Relaxed structures: P63/mmc BN(0001) on I4/mmm Bi2O2Te(112)

14 cells of BN(0001) on 2 of Bi2O2Te(112), with [10-10] along [3-1-1]; the film is strained by +4.2% and −1.2% in the plane and +0.7% along its normal. The learned potential PET-MAD placed the film on the substrate, for up to three pairs of terminations. DFT then relaxed up to 6 Å on each side of the interface, with the rest of the substrate held and the rest of the film rigid, and the same atoms of each slab alone.

The interface (84 B, 36 Bi, 84 N, 36 O and 18 Te atoms), relaxed in r2SCAN+rVV10:
258
Lattice="5.6281 6.9438 0 -5.6281 6.9438 0 0 0 56" pbc="T T F"
Bi -2.815 7.434 7.441
Bi 2.813 7.434 7.441
Te -0.006 2.127 7.697
Te -0.006 9.071 7.697
O -4.145 5.734 7.875
O -1.487 5.734 7.875
O 1.483 5.734 7.875
O 4.141 5.734 7.875
Bi -2.817 4.105 8.572
Bi 2.811 4.105 8.572
Bi -0.002 6.269 9.404
Bi -0.002 13.213 9.404
O -1.43 4.499 10.337
O 1.426 4.499 10.339
Te -2.816 7.99 10.326
Te 2.813 7.99 10.326
O -1.43 11.443 10.337
O 1.426 11.443 10.339
Bi -0.001 2.866 11.065
Bi -0.001 9.81 11.065
Bi -2.814 5.064 12.111
Bi 2.814 5.064 12.111
O -1.407 3.371 12.899
O 1.407 3.371 12.899
Te 0 6.842 12.899
O -1.407 10.314 12.899
O 1.407 10.314 12.899
Te 0 13.786 12.899
Bi -2.814 8.621 13.688
Bi 2.814 8.621 13.688
Bi 0 3.924 14.684
Bi 0 10.868 14.684
O -1.407 2.23 15.472
O 1.407 2.23 15.472
Te -2.814 5.702 15.472
Te 2.814 5.702 15.472
O -1.407 9.174 15.472
O 1.407 9.174 15.472
Bi 0 0.536 16.26
Bi 0 7.48 16.26
Bi -2.814 9.727 17.256
Bi 2.814 9.727 17.256
Te 0 4.562 18.044
O -4.221 8.034 18.044
O -1.407 8.034 18.044
O 1.407 8.034 18.044
O 4.221 8.034 18.044
Te 0 11.505 18.044
Bi -2.814 6.34 18.833
Bi 2.814 6.34 18.833
Bi 0 1.643 19.829
Bi 0 8.587 19.829
O -4.221 6.893 20.617
O -1.407 6.893 20.617
O 1.407 6.893 20.617
O 4.221 6.893 20.617
Te -2.814 10.365 20.617
Te 2.814 10.365 20.617
Bi 0 5.199 21.405
Bi 0 12.143 21.405
Bi -2.814 7.446 22.401
Bi 2.814 7.446 22.401
Te 0 2.281 23.19
O -4.221 5.753 23.19
O -1.407 5.753 23.19
O 1.407 5.753 23.19
O 4.221 5.753 23.19
Te 0 9.225 23.19
Bi -2.811 4.105 23.953
Bi 2.813 4.104 23.955
Bi 0.001 6.273 25.065
Bi 0.004 13.225 25.054
Te -2.814 8.066 25.747
O -1.434 4.622 25.77
O 1.438 4.621 25.774
Te 2.815 8.067 25.751
O -1.422 11.569 25.761
O 1.434 11.571 25.765
Bi 0.003 2.886 26.676
Bi 0.007 9.84 26.659
Bi -2.811 5.018 27.533
Bi 2.824 5.014 27.536
O -1.481 3.38 28.234
O 1.492 3.373 28.233
O -1.468 10.319 28.23
O 1.486 10.319 28.229
Te -5.613 6.944 28.351
Te 0.016 6.928 28.357
Bi -2.796 8.625 28.641
Bi 2.816 8.625 28.651
B 1.634 3.574 31.844
B -2.786 4.072 31.847
N 2.58 4.714 31.836
N -1.845 5.215 31.848
B 0.433 10.023 31.848
N 1.375 11.166 31.843
N -0.234 1.246 31.895
B -0.768 2.582 31.864
N 0.168 3.726 31.853
B -0.373 5.062 31.858
B 2.036 6.048 31.872
N 0.571 6.203 31.901
B -2.382 6.551 31.875
N -3.852 6.699 31.874
B 4.455 7.043 31.882
N 2.981 7.194 31.879
B 0.034 7.537 31.875
N -1.438 7.695 31.885
B -4.396 8.033 31.882
B 2.441 8.531 31.887
N 0.974 8.686 31.868
B -1.973 9.032 31.882
N -3.449 9.18 31.856
N 3.386 9.677 31.852
N -1.036 10.174 31.859
B -1.576 11.51 31.853
B 0.83 12.499 31.859
N -0.638 12.653 31.883
B -0.257 1.301 35.138
N -0.799 2.637 35.137
N 1.615 3.631 35.136
B 0.145 3.781 35.138
N -2.811 4.125 35.135
B 2.556 4.774 35.138
N -0.397 5.116 35.138
B -1.867 5.268 35.139
N 2.016 6.109 35.138
B 0.546 6.261 35.139
N -2.408 6.604 35.138
B -3.878 6.757 35.14
N 4.426 7.102 35.139
B 2.956 7.254 35.138
N 0.005 7.597 35.139
B -1.465 7.749 35.139
N -4.415 8.093 35.138
N 2.419 8.59 35.136
B 0.949 8.741 35.138
N -2.006 9.086 35.136
B -3.475 9.239 35.139
B 3.36 9.735 35.137
N 0.41 10.076 35.136
B -1.06 10.228 35.137
B 1.348 11.223 35.137
N -1.603 11.562 35.137
N 0.807 12.557 35.137
B -0.662 12.71 35.138
N -0.23 1.203 38.389
B -0.77 2.539 38.39
B 1.642 3.531 38.39
N 0.172 3.683 38.389
B -2.78 4.027 38.39
N 2.584 4.676 38.389
B -0.368 5.019 38.39
N -1.838 5.171 38.389
B 2.044 6.011 38.39
N 0.574 6.163 38.389
B -2.378 6.507 38.39
N -3.848 6.659 38.389
B 4.456 7.003 38.39
N 2.986 7.155 38.389
B 0.034 7.499 38.39
N -1.436 7.651 38.389
B -4.388 7.995 38.39
B 2.446 8.491 38.39
N 0.976 8.643 38.389
B -1.976 8.987 38.39
N -3.446 9.139 38.389
N 3.389 9.635 38.389
B 0.436 9.979 38.39
N -1.034 10.131 38.389
N 1.378 11.123 38.389
B -1.574 11.467 38.39
B 0.838 12.459 38.39
N -0.632 12.611 38.389
B -0.244 1.213 41.642
N -0.784 2.549 41.643
N 1.628 3.541 41.643
B 0.158 3.693 41.642
N -2.794 4.037 41.643
B 2.57 4.685 41.642
N -0.382 5.029 41.643
B -1.852 5.181 41.642
N 2.03 6.021 41.643
B 0.56 6.173 41.642
N -2.392 6.517 41.643
B -3.862 6.669 41.642
N 4.442 7.013 41.643
B 2.972 7.165 41.642
N 0.02 7.509 41.643
B -1.45 7.661 41.642
N -4.402 8.005 41.643
N 2.432 8.501 41.643
B 0.962 8.653 41.642
N -1.99 8.997 41.643
B -3.46 9.149 41.642
B 3.374 9.645 41.642
N 0.422 9.989 41.643
B -1.048 10.141 41.642
B 1.364 11.133 41.642
N -1.588 11.477 41.643
N 0.824 12.469 41.643
B -0.646 12.621 41.642
N -0.23 1.2 45.033
B -0.77 2.535 45.033
B 1.642 3.527 45.033
N 0.172 3.68 45.033
B -2.78 4.023 45.033
N 2.584 4.672 45.033
B -0.368 5.015 45.033
N -1.838 5.168 45.033
B 2.044 6.007 45.033
N 0.574 6.16 45.033
B -2.378 6.503 45.033
N -3.848 6.656 45.033
B 4.456 6.999 45.033
N 2.986 7.152 45.033
B 0.034 7.495 45.033
N -1.436 7.648 45.033
B -4.388 7.991 45.033
B 2.446 8.487 45.033
N 0.976 8.64 45.033
B -1.976 8.983 45.033
N -3.446 9.136 45.033
N 3.388 9.632 45.033
B 0.436 9.975 45.033
N -1.034 10.128 45.033
N 1.378 11.12 45.033
B -1.574 11.463 45.033
B 0.838 12.455 45.033
N -0.632 12.608 45.033
B -0.236 1.237 48.384
N -0.776 2.572 48.386
N 1.636 3.563 48.386
B 0.166 3.717 48.384
N -2.786 4.059 48.386
B 2.578 4.709 48.384
N -0.374 5.051 48.386
B -1.844 5.204 48.384
N 2.038 6.043 48.386
B 0.568 6.196 48.384
N -2.384 6.539 48.386
B -3.854 6.692 48.384
N 4.45 7.035 48.386
B 2.98 7.189 48.384
N 0.028 7.531 48.386
B -1.442 7.684 48.384
N -4.394 8.027 48.386
N 2.44 8.523 48.386
B 0.97 8.677 48.384
N -1.982 9.019 48.386
B -3.452 9.172 48.384
B 3.382 9.668 48.384
N 0.43 10.011 48.386
B -1.04 10.164 48.384
B 1.372 11.156 48.384
N -1.58 11.499 48.386
N 0.832 12.491 48.386
B -0.638 12.644 48.384

The strained slab of P63/mmc BN(0001) alone (84 B and 84 N atoms), relaxed in r2SCAN+rVV10:
168
Lattice="5.6281 6.9438 0 -5.6281 6.9438 0 0 0 30.24" pbc="T T F"
N -0.245 1.229 6.748
B -0.784 2.564 6.749
B 1.628 3.556 6.749
N 0.157 3.709 6.748
B -2.794 4.052 6.749
N 2.569 4.701 6.748
B -0.382 5.044 6.749
N -1.853 5.197 6.748
B 2.03 6.036 6.749
N 0.559 6.189 6.748
B -2.392 6.532 6.749
N -3.863 6.685 6.748
B 4.442 7.028 6.749
N 2.971 7.181 6.748
B 0.02 7.524 6.749
N -1.451 7.677 6.748
B -4.402 8.02 6.749
B 2.432 8.516 6.749
N 0.961 8.669 6.748
B -1.99 9.012 6.749
N -3.461 9.165 6.748
N 3.373 9.661 6.748
B 0.422 10.004 6.749
N -1.049 10.157 6.748
N 1.363 11.149 6.748
B -1.588 11.492 6.749
B 0.824 12.484 6.749
N -0.647 12.637 6.748
B -0.248 1.249 10.114
N -0.789 2.584 10.114
N 1.623 3.576 10.114
B 0.154 3.729 10.114
N -2.799 4.072 10.114
B 2.566 4.721 10.114
N -0.387 5.065 10.114
B -1.856 5.217 10.114
N 2.025 6.056 10.114
B 0.556 6.209 10.114
N -2.397 6.552 10.114
B -3.866 6.705 10.114
N 4.437 7.048 10.114
B 2.968 7.201 10.114
N 0.015 7.544 10.114
B -1.454 7.697 10.114
N -4.407 8.04 10.114
N 2.427 8.536 10.114
B 0.958 8.689 10.114
N -1.995 9.032 10.114
B -3.465 9.185 10.114
B 3.37 9.681 10.114
N 0.417 10.024 10.114
B -1.052 10.177 10.114
B 1.36 11.169 10.114
N -1.593 11.512 10.114
N 0.819 12.504 10.114
B -0.65 12.657 10.114
N -0.251 1.242 13.495
B -0.791 2.578 13.496
B 1.621 3.57 13.496
N 0.151 3.723 13.495
B -2.801 4.066 13.496
N 2.563 4.715 13.495
B -0.389 5.058 13.496
N -1.859 5.21 13.495
B 2.023 6.05 13.496
N 0.553 6.202 13.495
B -2.399 6.546 13.496
N -3.869 6.698 13.495
B 4.435 7.042 13.496
N 2.965 7.194 13.495
B 0.013 7.538 13.496
N -1.457 7.69 13.495
B -4.409 8.034 13.496
B 2.425 8.53 13.496
N 0.955 8.682 13.495
B -1.997 9.026 13.496
N -3.467 9.178 13.495
N 3.367 9.674 13.495
B 0.415 10.018 13.496
N -1.055 10.17 13.495
N 1.357 11.162 13.495
B -1.595 11.506 13.496
B 0.817 12.498 13.496
N -0.653 12.65 13.495
B -0.265 1.252 16.748
N -0.805 2.588 16.749
N 1.607 3.58 16.749
B 0.137 3.732 16.748
N -2.815 4.076 16.749
B 2.549 4.724 16.748
N -0.403 5.068 16.749
B -1.873 5.22 16.748
N 2.009 6.06 16.749
B 0.539 6.212 16.748
N -2.413 6.556 16.749
B -3.883 6.708 16.748
N 4.421 7.052 16.749
B 2.951 7.204 16.748
N -0.001 7.548 16.749
B -1.471 7.7 16.748
N -4.423 8.044 16.749
N 2.411 8.54 16.749
B 0.941 8.692 16.748
N -2.011 9.036 16.749
B -3.481 9.188 16.748
B 3.353 9.684 16.748
N 0.401 10.028 16.749
B -1.069 10.18 16.748
B 1.343 11.172 16.748
N -1.609 11.516 16.749
N 0.803 12.508 16.749
B -0.667 12.66 16.748
N -0.251 1.239 20.138
B -0.791 2.574 20.139
B 1.621 3.566 20.139
N 0.151 3.719 20.138
B -2.801 4.062 20.139
N 2.563 4.711 20.138
B -0.389 5.054 20.139
N -1.859 5.207 20.138
B 2.023 6.046 20.139
N 0.553 6.199 20.138
B -2.399 6.542 20.139
N -3.869 6.695 20.138
B 4.435 7.038 20.139
N 2.965 7.191 20.138
B 0.013 7.534 20.139
N -1.457 7.687 20.138
B -4.409 8.03 20.139
B 2.425 8.526 20.139
N 0.955 8.679 20.138
B -1.997 9.022 20.139
N -3.467 9.175 20.138
N 3.367 9.671 20.138
B 0.415 10.014 20.139
N -1.055 10.167 20.138
N 1.357 11.159 20.138
B -1.595 11.502 20.139
B 0.817 12.494 20.139
N -0.653 12.647 20.138
B -0.258 1.276 23.49
N -0.798 2.611 23.492
N 1.614 3.602 23.492
B 0.144 3.756 23.49
N -2.808 4.098 23.492
B 2.556 4.748 23.49
N -0.396 5.09 23.492
B -1.866 5.243 23.49
N 2.017 6.082 23.492
B 0.546 6.235 23.49
N -2.406 6.578 23.492
B -3.876 6.731 23.49
N 4.428 7.074 23.492
B 2.958 7.227 23.49
N 0.006 7.57 23.492
B -1.464 7.723 23.49
N -4.416 8.066 23.492
N 2.418 8.562 23.492
B 0.948 8.715 23.49
N -2.004 9.058 23.492
B -3.474 9.211 23.49
B 3.361 9.707 23.49
N 0.408 10.05 23.492
B -1.062 10.203 23.49
B 1.35 11.195 23.49
N -1.602 11.538 23.492
N 0.81 12.53 23.492
B -0.66 12.683 23.49
